Relaxed structures from a DFT study of these cases:
- C on Si's site with added H near the interface of SiO2 on the polar faces of 4H-SiC
- C on Si's site near the interface of SiO2 on the polar faces of 4H-SiC

They can include metastable forms and reference structures, such as a clean host or a free molecule. Learned potentials proposed many of the starting structures, and made any amorphous part.

A periodic cell (C92H9O63Si119, net moment 1 μB), relaxed in r2SCAN:
283
Lattice="11.0972 0 0 -0.4268 11.089 0 -0.8096 0.6209 25.9901" pbc="T T T"
C 4.056 4.635 0.5
C 4.926 1.633 0.638
C 3.169 7.624 0.629
C 7.954 1.041 0.727
C 1.879 2.381 0.749
C 0.966 5.3 0.72
C 6.154 6.862 0.696
C 8.271 9.026 0.693
C 2.311 10.558 0.747
C 10.844 0.11 0.754
C 10.007 3.051 0.776
C 7.026 3.888 0.77
C 9.177 6.065 0.807
C 0.177 8.287 0.794
C 5.297 9.814 0.773
Si 3.619 2.897 1.224
Si 2.747 5.851 1.164
Si 6.589 2.173 1.34
Si 5.732 5.128 1.288
Si 7.848 7.32 1.345
Si 4.873 8.084 1.329
Si 1.889 8.816 1.335
Si 7.027 10.32 1.26
Si 1.452 0.659 1.369
Si 0.598 3.577 1.375
Si 8.73 4.316 1.382
Si -0.232 6.583 1.427
Si 9.976 9.498 1.368
Si 4.027 11.041 1.351
Si 9.626 1.364 1.485
C 2.739 5.839 3.119
C 6.584 2.148 3.227
C 3.609 2.895 3.154
C 5.718 5.108 3.188
C 7.867 7.316 3.227
C 4.869 8.069 3.211
C 1.894 8.802 3.224
C 9.99 9.518 3.25
C 7.024 10.309 3.182
C 4.024 11.033 3.231
C 1.457 0.666 3.25
C 9.591 1.385 3.321
C 0.608 3.606 3.255
C 8.726 4.353 3.256
C -0.232 6.568 3.281
Si 3.173 1.175 3.847
Si 5.298 3.382 3.834
Si 2.328 4.122 3.815
Si 7.428 5.59 3.847
Si 4.437 6.337 3.816
Si 1.485 7.069 3.844
Si 6.582 8.568 3.828
Si 6.16 0.426 3.851
Si 0.199 1.893 3.914
Si 8.287 2.629 3.883
Si 10.434 4.841 3.886
Si 9.572 7.801 3.881
Si 3.595 9.304 3.856
Si 0.608 10.024 3.871
Si 8.716 10.748 3.889
C 6.155 0.412 5.744
C 5.297 3.374 5.736
C 2.326 4.12 5.729
C 7.428 5.59 5.739
C 4.438 6.337 5.72
C 1.478 7.07 5.742
C 6.576 8.561 5.726
C 3.592 9.3 5.75
C 3.167 1.169 5.751
C 0.185 1.894 5.791
C 8.282 2.627 5.765
C 10.428 4.846 5.767
C 9.572 7.804 5.763
C 0.607 10.027 5.766
C 8.711 10.752 5.771
Si 1.466 0.665 6.4
Si 9.564 1.392 6.385
Si 6.57 2.132 6.372
Si 3.596 2.888 6.381
Si 0.623 3.625 6.383
Si 8.713 4.357 6.371
Si 5.713 5.104 6.353
Si 2.745 5.839 6.377
Si -0.231 6.575 6.371
Si 7.851 7.323 6.354
Si 4.869 8.062 6.359
Si 1.891 8.795 6.383
Si 9.998 9.529 6.393
Si 7.001 10.274 6.385
Si 4.02 11.023 6.38
C 5.707 5.102 8.235
C 7.846 7.328 8.227
C 1.459 0.668 8.292
C 9.558 1.388 8.261
C 6.563 2.12 8.256
C 3.592 2.882 8.282
C 0.622 3.626 8.266
C 8.713 4.354 8.251
C 2.737 5.837 8.275
C -0.232 6.58 8.25
C 4.867 8.059 8.251
C 1.887 8.795 8.274
C 9.996 9.534 8.277
C 6.997 10.275 8.274
C 4.014 11.019 8.276
Si 6.974 3.851 8.837
Si 9.141 6.112 8.831
Si 7.854 0.909 8.915
Si 4.862 1.648 8.934
Si 1.888 2.398 8.929
Si 10.017 3.103 8.863
Si 4.012 4.605 8.914
Si 1.032 5.345 8.92
Si 6.146 6.823 8.87
Si 3.167 7.562 8.906
Si 0.179 8.3 8.905
Si 8.281 9.043 8.891
Si 5.288 9.782 8.902
Si 2.312 10.52 8.914
Si -0.684 11.263 8.913
C 10.02 3.09 10.733
C 6.963 3.836 10.689
C 9.132 6.122 10.683
C 7.853 0.906 10.831
C 1.881 2.407 10.838
C 4.011 4.606 10.823
C 1.025 5.344 10.838
C 6.142 6.817 10.758
C 3.168 7.564 10.808
C 0.173 8.295 10.801
C 8.28 9.042 10.78
C 5.284 9.78 10.797
C 2.305 10.522 10.805
C -0.692 11.27 10.809
C 4.856 1.646 10.864
Si 8.702 4.357 11.117
Si 1.449 0.671 11.419
Si 5.747 5.083 11.378
Si -0.292 6.565 11.413
Si 7.839 7.314 11.377
Si 4.888 8.054 11.421
Si 1.882 8.794 11.424
Si 9.99 9.539 11.408
Si 6.992 10.249 11.426
Si 9.554 1.411 11.471
Si 6.583 2.147 11.454
Si 3.576 2.897 11.502
Si 0.575 3.62 11.475
Si 2.745 5.849 11.464
Si 4.004 10.992 11.472
C 8.693 4.372 12.845
C 1.452 0.671 13.278
C 5.788 5.056 13.256
C -0.36 6.555 13.318
C 7.726 7.422 13.299
C 5.07 8.089 13.345
C 1.896 8.79 13.304
C 10.001 9.553 13.288
C 6.948 10.07 13.33
C 6.601 2.128 13.387
C 0.53 3.627 13.436
C 2.781 5.889 13.38
C 4.002 10.974 13.398
C 9.523 1.416 13.461
C 3.558 2.915 13.467
C 6.584 8.521 13.454
Si 7.57 5.484 13.809
Si 8.312 2.885 13.898
Si 10.151 4.808 13.876
Si 4.604 6.334 13.914
Si 1.384 7.086 13.916
Si 9.495 7.845 13.872
Si 0.615 10.035 13.901
Si 6.154 0.347 13.977
Si 3.142 1.139 13.969
Si 0.186 1.855 14.012
Si 5.329 3.384 13.958
Si 3.616 9.206 14.02
Si 8.658 10.692 13.961
Si 2.235 4.205 14.056
C 8.667 4.422 15.168
H 1.226 7.157 15.366
O 9.492 7.914 15.509
O 6.062 0.417 15.596
O 2.945 1.016 15.602
O 5.507 3.616 15.587
O 4.89 6.196 15.55
O 3.39 8.934 15.641
O 0.662 10.197 15.551
O 8.646 10.448 15.599
O 0.411 1.641 15.673
O 2 4.493 15.677
Si 1.523 0.533 16.238
O 7.003 8.511 16.21
H 8.647 4.457 16.255
H 6.756 7.59 16.326
Si 8.561 8.983 16.304
Si 5.215 4.913 16.509
Si 6.231 0.799 17.145
H 10.403 1.758 17.094
Si 2.428 5.154 17.103
O 2.514 6.768 17.088
Si 3.151 8.265 17.116
O 7.453 1.846 17.304
O 3.909 4.582 17.398
O 6.308 5.299 17.636
O 4.887 1.52 17.718
O 4.617 8.217 17.794
O 9.067 9.007 17.828
O 1.222 11.498 17.839
O 6.106 10.509 17.939
O 10.014 1.54 17.953
O 2.147 9.12 18.06
O 1.534 4.617 18.339
Si 8.613 2.182 18.384
O 8.751 3.803 18.526
Si 5.66 9.118 18.639
O 9.005 6.508 18.721
Si 1.516 10.324 18.949
Si 8.518 8.035 19.002
O 6.903 8.162 19.038
Si 4.576 2.243 19.139
Si 5.909 5.067 19.24
O 3.014 2.626 19.296
O 5.505 3.517 19.413
Si 8.73 5.103 19.494
Si 1.904 3.732 19.662
H 4.862 5.98 19.689
O 0.124 10.006 19.697
O 8.168 1.481 19.776
O 4.912 9.549 19.998
O 7.247 5.269 20.125
O 0.544 3.027 20.194
O 2.559 10.681 20.155
O 5.017 1.172 20.259
O 9.124 8.56 20.39
O 9.813 4.889 20.666
Si 4.11 10.775 20.657
O 2.45 4.684 20.885
Si -0.949 9.713 20.87
Si 8.687 1.185 21.274
Si -0.498 3.621 21.3
O 9.282 11.011 21.303
O 9.544 2.49 21.728
O 1.052 6.725 21.76
O -0.177 9.081 22.148
O 7.374 0.948 22.214
Si 1.66 5.276 22.179
O 4.541 10.697 22.217
O 0.428 4.236 22.502
Si 0.203 7.655 22.782
Si 5.641 11.544 23.068
O 9.965 6.815 23.204
O 2.541 5.54 23.51
O 5.234 1.59 23.829
O 8.83 4.465 24.09
O 1.145 7.892 24.082
O 4.09 3.704 24.215
O 9.761 2.036 24.311
O 5.086 5.988 24.312
O 3.937 8.182 24.269
O 6.675 8.251 24.273
O 2.377 10.106 24.325
O 8.71 10.375 24.326
O 6.166 10.664 24.305
O -0.003 11.249 24.325
O 2.629 1.573 24.354
Si 9.586 5.883 24.465
Si 3.679 5.183 24.607
Si 4.075 2.207 24.743
Si 5.322 7.513 24.819
Si 2.444 8.557 24.774
Si 7.316 9.673 24.831
Si 1.497 11.316 24.894
Si 9.629 11.63 24.88
Si 8.794 3.127 25.038
O 7.442 2.144 25.319
O -0.102 5.659 25.281
O 8.541 6.765 25.348
H 0.986 3.013 25.644
H 6.249 4.497 25.666
H -0.654 8.861 25.689
H 4.455 10.443 25.67

A periodic cell (C92H9O63Si119, net moment 1 μB), relaxed in r2SCAN:
283
Lattice="11.0972 0 0 -0.4268 11.089 0 -0.8096 0.6209 25.9901" pbc="T T T"
C 4.061 4.623 0.495
C 4.934 1.617 0.622
C 3.171 7.621 0.635
C 7.951 1.038 0.726
C 1.877 2.374 0.749
C 0.965 5.294 0.719
C 6.152 6.856 0.7
C 8.268 9.024 0.693
C 2.31 10.553 0.747
C 10.842 0.106 0.757
C 10.001 3.046 0.775
C 7.024 3.884 0.777
C 9.176 6.061 0.809
C 0.175 8.283 0.797
C 5.298 9.806 0.773
Si 3.622 2.884 1.212
Si 2.749 5.844 1.157
Si 6.585 2.167 1.339
Si 5.73 5.123 1.29
Si 7.846 7.317 1.344
Si 4.873 8.078 1.331
Si 1.888 8.812 1.335
Si 7.025 10.317 1.258
Si 4.026 11.034 1.346
Si 1.45 0.654 1.368
Si 0.595 3.572 1.372
Si 8.728 4.312 1.384
Si -0.233 6.578 1.427
Si 9.973 9.494 1.368
Si 9.623 1.36 1.483
C 3.605 2.889 3.15
C 2.735 5.834 3.119
C 6.578 2.144 3.23
C 5.713 5.104 3.192
C 7.862 7.313 3.23
C 4.864 8.066 3.215
C 1.888 8.799 3.227
C 7.019 10.306 3.184
C 4.019 11.029 3.231
C 1.452 0.662 3.253
C 9.585 1.382 3.322
C 0.602 3.601 3.256
C 8.721 4.35 3.26
C -0.236 6.565 3.284
C 9.984 9.515 3.253
Si 3.167 1.171 3.846
Si 5.291 3.378 3.834
Si 2.324 4.116 3.811
Si 7.422 5.588 3.849
Si 4.431 6.333 3.816
Si 1.48 7.065 3.844
Si 6.576 8.565 3.829
Si 6.153 0.422 3.851
Si 0.192 1.889 3.914
Si 8.281 2.626 3.884
Si 10.429 4.837 3.887
Si 9.567 7.798 3.882
Si 3.589 9.301 3.856
Si 0.602 10.021 3.873
Si 8.71 10.745 3.89
C 6.145 0.41 5.747
C 5.287 3.372 5.738
C 2.317 4.118 5.73
C 7.418 5.588 5.744
C 4.428 6.335 5.724
C 1.469 7.067 5.745
C 6.567 8.559 5.731
C 3.158 1.167 5.754
C 0.176 1.892 5.794
C 8.274 2.625 5.769
C 10.419 4.844 5.771
C 9.563 7.802 5.768
C 3.582 9.298 5.753
C 0.598 10.025 5.771
C 8.702 10.75 5.775
Si 1.455 0.664 6.402
Si 9.554 1.39 6.388
Si 6.56 2.13 6.373
Si 3.586 2.886 6.382
Si 0.614 3.624 6.384
Si 8.704 4.355 6.373
Si 5.703 5.102 6.353
Si 2.735 5.836 6.378
Si -0.241 6.574 6.373
Si 7.841 7.321 6.356
Si 4.858 8.06 6.36
Si 1.881 8.793 6.385
Si 9.988 9.527 6.395
Si 6.991 10.272 6.386
Si 4.01 11.021 6.381
C 5.693 5.102 8.238
C 7.832 7.329 8.233
C 1.445 0.667 8.299
C 9.546 1.388 8.268
C 6.551 2.12 8.26
C 3.579 2.881 8.286
C 0.609 3.626 8.272
C 8.7 4.354 8.256
C 2.722 5.836 8.281
C -0.245 6.58 8.257
C 4.853 8.059 8.255
C 1.873 8.795 8.28
C 9.982 9.533 8.284
C 6.984 10.275 8.279
C 4.001 11.018 8.279
Si 6.96 3.851 8.837
Si 9.127 6.112 8.834
Si 7.841 0.909 8.918
Si 4.849 1.648 8.936
Si 1.875 2.398 8.933
Si 10.003 3.103 8.868
Si 3.997 4.605 8.917
Si 1.016 5.346 8.926
Si 6.131 6.824 8.87
Si 3.153 7.561 8.91
Si 0.165 8.3 8.911
Si 8.267 9.043 8.895
Si 5.275 9.781 8.905
Si 2.299 10.52 8.917
Si -0.698 11.261 8.919
C 10.004 3.091 10.74
C 6.946 3.84 10.69
C 9.114 6.124 10.692
C 7.837 0.907 10.837
C 1.864 2.408 10.844
C 3.991 4.608 10.828
C 6.123 6.819 10.76
C 3.15 7.565 10.814
C 0.154 8.297 10.813
C 8.262 9.044 10.79
C 5.268 9.781 10.802
C 2.29 10.523 10.809
C -0.709 11.268 10.824
C 4.84 1.648 10.866
C 1.003 5.348 10.852
Si 8.684 4.357 11.122
Si 1.435 0.671 11.425
Si 5.728 5.085 11.379
Si -0.314 6.569 11.422
Si 7.815 7.314 11.373
Si 4.868 8.056 11.427
Si 1.867 8.797 11.429
Si 9.97 9.538 11.419
Si 6.972 10.253 11.433
Si 9.537 1.413 11.479
Si 6.566 2.152 11.452
Si 3.561 2.898 11.506
Si 0.559 3.62 11.483
Si 2.727 5.851 11.473
Si 3.989 10.994 11.475
C 8.673 4.377 12.851
C 1.435 0.67 13.283
C 5.766 5.062 13.254
C 7.691 7.426 13.307
C 1.876 8.793 13.306
C 9.974 9.55 13.327
C 6.926 10.076 13.342
C 6.585 2.138 13.377
C 0.513 3.629 13.447
C 2.756 5.892 13.387
C -0.394 6.565 13.353
C 5.05 8.092 13.351
C 3.988 10.976 13.398
C 9.507 1.419 13.475
C 3.542 2.916 13.468
C 6.557 8.527 13.494
Si 7.539 5.48 13.815
Si 9.439 7.852 13.827
Si 8.288 2.888 13.902
Si 10.131 4.797 13.882
Si 4.583 6.336 13.93
Si 1.372 7.095 13.928
Si 0.608 10.039 13.917
Si 6.132 0.367 13.981
Si 3.131 1.139 13.972
Si 0.176 1.854 14.028
Si 5.311 3.39 13.963
Si 3.601 9.208 14.029
Si 8.627 10.704 13.975
Si 2.224 4.204 14.07
C 8.642 4.436 15.176
H 1.198 7.169 15.38
O 4.845 6.173 15.548
O 6.058 0.49 15.588
O 2.946 1.007 15.601
O 5.508 3.624 15.581
O 9.286 7.936 15.579
O 3.36 8.925 15.63
O 0.648 10.195 15.561
O 8.622 10.46 15.61
O 0.42 1.635 15.681
O 2.003 4.473 15.689
H 9.48 7.146 16.111
Si 1.533 0.523 16.256
H 8.605 4.451 16.263
Si 5.228 4.92 16.519
Si 8.322 9.148 16.502
O 6.85 8.637 16.674
Si 6.281 0.891 17.135
H 10.436 1.723 17.088
Si 2.446 5.136 17.117
O 2.492 6.748 17.072
Si 3.177 8.234 17.117
O 7.496 1.962 17.256
O 3.929 4.582 17.417
O 6.348 5.255 17.627
O 4.937 1.607 17.708
O 4.642 8.15 17.732
O 1.26 11.486 17.847
O 10.024 1.475 17.928
O 9.171 9.025 17.864
O 6.252 10.645 17.917
O 2.145 9.088 18.029
O 1.554 4.583 18.346
Si 5.901 9.052 18.294
Si 8.662 2.201 18.358
O 8.888 3.815 18.473
O 9.13 6.502 18.661
Si 8.614 8.016 19.036
Si 1.597 10.305 18.951
O 7.021 8.156 19.132
Si 4.64 2.257 19.17
Si 5.978 5.082 19.242
O 3.069 2.618 19.33
O 5.536 3.55 19.48
Si 8.833 5.103 19.453
Si 1.947 3.711 19.676
H 4.965 6.03 19.693
O 5.06 9.55 19.7
O 0.219 10.027 19.743
O 8.201 1.532 19.758
O 7.353 5.27 20.077
O 2.694 10.637 20.096
O 5.11 1.151 20.233
O 0.596 2.99 20.207
O 9.291 8.48 20.41
Si 4.293 10.682 20.49
O 9.888 4.877 20.647
O 2.468 4.692 20.886
Si -0.873 9.709 20.886
Si 8.718 1.179 21.247
Si -0.452 3.597 21.298
O 9.291 10.983 21.254
O 9.592 2.467 21.726
O 1.07 6.725 21.782
O 4.707 10.558 22.071
O 7.419 0.952 22.205
Si 1.678 5.271 22.183
O -0.128 9.108 22.199
O 0.456 4.222 22.51
Si 0.221 7.658 22.799
Si 5.665 11.487 22.992
O 9.975 6.821 23.211
O 2.564 5.507 23.516
O 5.171 1.496 23.732
O 8.825 4.466 24.089
O 1.157 7.869 24.109
O 4.163 3.685 24.22
O 9.738 2.029 24.318
O 5.101 5.986 24.316
O 3.944 8.183 24.277
O 6.68 8.246 24.281
O 2.377 10.107 24.326
O 8.721 10.362 24.333
O 6.18 10.667 24.284
O -0.005 11.258 24.326
O 2.616 1.587 24.361
Si 9.587 5.882 24.463
Si 3.708 5.158 24.604
Si 4.094 2.174 24.707
Si 5.327 7.511 24.821
Si 2.452 8.558 24.78
Si 7.317 9.673 24.825
Si 1.496 11.319 24.891
Si 9.625 11.626 24.881
Si 8.775 3.127 25.034
O 7.408 2.16 25.316
O -0.104 5.645 25.284
O 8.545 6.763 25.352
H 0.98 3.005 25.643
H 6.246 4.494 25.673
H -0.656 8.857 25.692
H 4.46 10.436 25.669

A periodic cell (C92H9O63Si119, net moment 1 μB), relaxed in r2SCAN:
283
Lattice="11.0972 0 0 -0.4268 11.089 0 -0.8096 0.6209 25.9901" pbc="T T T"
C 4.063 4.624 0.496
C 4.939 1.617 0.622
C 3.173 7.624 0.638
C 7.952 1.042 0.73
C 1.879 2.378 0.749
C 0.966 5.297 0.721
C 6.154 6.859 0.702
C 8.269 9.029 0.694
C 2.312 10.557 0.748
C 10.844 0.111 0.759
C 10.002 3.05 0.777
C 7.026 3.888 0.78
C 9.177 6.065 0.813
C 0.177 8.287 0.798
C 5.301 9.809 0.773
Si 3.625 2.886 1.212
Si 2.751 5.847 1.158
Si 6.588 2.171 1.343
Si 5.732 5.127 1.293
Si 7.847 7.322 1.347
Si 4.875 8.082 1.333
Si 1.89 8.816 1.337
Si 7.026 10.321 1.261
Si 4.029 11.037 1.348
Si 1.452 0.658 1.37
Si 0.597 3.575 1.375
Si 8.729 4.316 1.389
Si -0.232 6.583 1.429
Si 9.975 9.499 1.37
Si 9.625 1.364 1.486
C 2.737 5.839 3.119
C 6.579 2.15 3.232
C 3.608 2.893 3.15
C 5.714 5.11 3.194
C 7.863 7.319 3.232
C 4.866 8.072 3.217
C 1.89 8.805 3.228
C 7.02 10.312 3.186
C 4.021 11.034 3.232
C 1.454 0.667 3.254
C 9.586 1.388 3.324
C 0.603 3.607 3.257
C 8.722 4.356 3.263
C -0.235 6.571 3.285
C 9.986 9.521 3.254
Si 3.169 1.177 3.848
Si 5.293 3.384 3.836
Si 2.326 4.122 3.812
Si 4.432 6.339 3.818
Si 1.482 7.071 3.846
Si 6.578 8.571 3.832
Si 6.155 0.428 3.854
Si 0.194 1.895 3.916
Si 8.282 2.632 3.887
Si 10.431 4.843 3.89
Si 7.423 5.594 3.851
Si 9.568 7.804 3.884
Si 3.591 9.306 3.858
Si 0.603 10.026 3.875
Si 8.711 10.751 3.893
C 6.147 0.418 5.749
C 5.289 3.379 5.74
C 2.319 4.125 5.731
C 7.42 5.597 5.745
C 4.429 6.343 5.725
C 1.47 7.075 5.747
C 6.568 8.567 5.733
C 3.16 1.174 5.755
C 0.177 1.9 5.796
C 8.275 2.633 5.771
C 10.421 4.853 5.773
C 9.564 7.81 5.77
C 3.583 9.306 5.755
C 0.599 10.033 5.773
C 8.703 10.758 5.777
Si 1.457 0.671 6.404
Si 9.555 1.398 6.39
Si 6.562 2.138 6.375
Si 3.587 2.894 6.384
Si 0.615 3.632 6.387
Si 8.705 4.364 6.375
Si 5.704 5.109 6.355
Si 2.736 5.845 6.381
Si -0.24 6.582 6.376
Si 7.843 7.33 6.359
Si 4.859 8.069 6.363
Si 1.882 8.801 6.388
Si 9.988 9.535 6.398
Si 6.992 10.28 6.389
Si 4.011 11.028 6.384
C 5.693 5.111 8.239
C 7.833 7.339 8.235
C 1.447 0.677 8.299
C 9.547 1.398 8.27
C 6.552 2.129 8.262
C 3.58 2.891 8.287
C 0.61 3.637 8.273
C 8.701 4.364 8.258
C 2.723 5.846 8.283
C -0.245 6.591 8.259
C 4.853 8.069 8.258
C 1.873 8.804 8.283
C 9.983 9.543 8.287
C 6.986 10.285 8.282
C 4.003 11.027 8.283
Si 6.961 3.861 8.84
Si 9.128 6.123 8.838
Si 7.843 0.918 8.922
Si 4.85 1.658 8.937
Si 1.875 2.409 8.933
Si 10.004 3.113 8.87
Si 3.997 4.615 8.918
Si 1.016 5.357 8.93
Si 6.13 6.833 8.872
Si 3.153 7.572 8.913
Si 0.164 8.31 8.916
Si 8.268 9.054 8.899
Si 5.279 9.791 8.91
Si 2.3 10.53 8.919
Si -0.696 11.272 8.921
C 10.004 3.104 10.743
C 6.947 3.85 10.691
C 9.114 6.136 10.692
C 7.84 0.917 10.844
C 1.863 2.421 10.843
C 3.991 4.619 10.828
C 6.121 6.829 10.757
C 3.15 7.577 10.817
C 0.152 8.312 10.819
C 8.263 9.055 10.795
C 5.275 9.792 10.812
C 2.291 10.534 10.81
C -0.708 11.281 10.824
C 4.841 1.658 10.866
C 1.002 5.363 10.853
Si 8.684 4.372 11.124
Si 1.436 0.685 11.423
Si 5.728 5.096 11.381
Si -0.317 6.584 11.436
Si 7.814 7.322 11.377
Si 4.87 8.063 11.43
Si 1.865 8.808 11.432
Si 9.969 9.553 11.426
Si 6.98 10.261 11.444
Si 9.541 1.427 11.476
Si 6.566 2.163 11.453
Si 3.56 2.91 11.503
Si 0.56 3.637 11.483
Si 2.725 5.863 11.475
Si 3.991 11.005 11.474
C 8.673 4.391 12.852
C 1.438 0.685 13.283
C 5.766 5.071 13.256
C 7.688 7.431 13.289
C 1.873 8.806 13.309
C 9.971 9.574 13.329
C 6.585 2.147 13.378
C 0.512 3.649 13.445
C 2.755 5.906 13.387
C -0.4 6.587 13.355
C 5.051 8.101 13.354
C 6.938 10.083 13.379
C 3.99 10.984 13.393
C 9.512 1.441 13.495
C 3.539 2.926 13.463
C 6.561 8.526 13.5
Si 7.541 5.501 13.817
Si 8.284 2.913 13.906
Si 10.125 4.828 13.892
Si 4.581 6.343 13.931
Si 1.36 7.106 13.935
Si 9.423 7.869 13.896
Si 0.604 10.051 13.914
Si 6.127 0.38 13.982
Si 3.137 1.149 13.964
Si 0.194 1.881 14.023
Si 5.306 3.4 13.957
Si 3.6 9.214 14.026
Si 8.646 10.73 13.955
Si 2.223 4.22 14.066
C 8.635 4.443 15.175
H 1.207 7.182 15.386
O 9.233 7.978 15.512
O 6.043 0.507 15.59
O 2.966 1.001 15.595
O 5.478 3.615 15.579
O 4.838 6.173 15.551
O 3.366 8.93 15.628
O 0.634 10.22 15.56
O 0.457 1.67 15.684
O 2.001 4.478 15.687
O 8.651 10.53 15.724
Si 1.556 0.533 16.252
H 8.604 4.484 16.26
H 8.865 11.301 16.387
Si 5.212 4.913 16.516
Si 8.387 8.952 16.483
O 6.856 8.662 16.688
H 10.407 1.77 16.963
Si 2.432 5.139 17.118
O 2.488 6.749 17.086
Si 3.182 8.231 17.111
Si 6.15 0.876 17.153
O 9.684 1.31 17.431
O 7.255 2.052 17.367
O 3.914 4.583 17.422
O 6.342 5.223 17.621
O 4.763 1.509 17.708
O 4.646 8.146 17.727
O 1.226 11.494 17.85
O 9.185 8.977 17.882
O 6.21 10.655 17.917
O 2.147 9.102 18.006
Si 8.565 2.165 18.291
O 1.537 4.565 18.341
Si 5.921 9.038 18.28
O 9.003 3.718 18.466
O 9.113 6.441 18.703
Si 1.592 10.298 18.942
Si 8.626 7.965 19.047
O 7.031 8.132 19.131
Si 4.565 2.204 19.168
Si 5.965 5.015 19.227
O 3.004 2.568 19.354
O 5.467 3.498 19.431
Si 8.847 5.027 19.446
O 8.316 1.423 19.697
Si 1.909 3.691 19.672
H 5 5.992 19.718
O 5.077 9.522 19.705
O 0.211 10.021 19.734
O 7.355 5.101 20.05
O 2.693 10.613 20.087
O 5.103 1.123 20.226
O 0.552 2.959 20.185
O 9.307 8.437 20.421
Si 4.294 10.648 20.485
O 9.875 4.837 20.668
O 2.442 4.655 20.885
Si -0.859 9.668 20.89
Si 8.732 1.123 21.234
Si -0.469 3.556 21.31
O 9.305 10.934 21.283
O 9.571 2.425 21.725
O 1.063 6.681 21.79
O 7.403 0.917 22.149
O 4.692 10.534 22.072
Si 1.667 5.229 22.192
O -0.092 9.082 22.193
O 0.452 4.169 22.515
Si 0.233 7.632 22.805
Si 5.659 11.471 22.975
O 9.975 6.816 23.216
O 2.56 5.466 23.518
O 5.175 1.489 23.714
O 8.821 4.467 24.09
O 1.173 7.845 24.111
O 4.195 3.683 24.229
O 9.733 2.032 24.32
O 5.096 5.992 24.312
O 3.948 8.193 24.279
O 6.682 8.248 24.283
O 2.366 10.104 24.324
O 8.727 10.364 24.336
O 6.191 10.671 24.272
O -0.003 11.272 24.325
O 2.627 1.588 24.359
Si 9.582 5.881 24.468
Si 3.714 5.15 24.607
Si 4.109 2.169 24.704
Si 5.328 7.515 24.822
Si 2.454 8.557 24.783
Si 7.321 9.675 24.825
Si 1.498 11.324 24.891
Si 9.628 11.631 24.884
Si 8.772 3.13 25.038
O 7.404 2.165 25.319
O -0.108 5.644 25.287
O 8.542 6.764 25.355
H 0.981 3.008 25.644
H 6.248 4.498 25.676
H -0.655 8.862 25.693
H 4.463 10.439 25.669
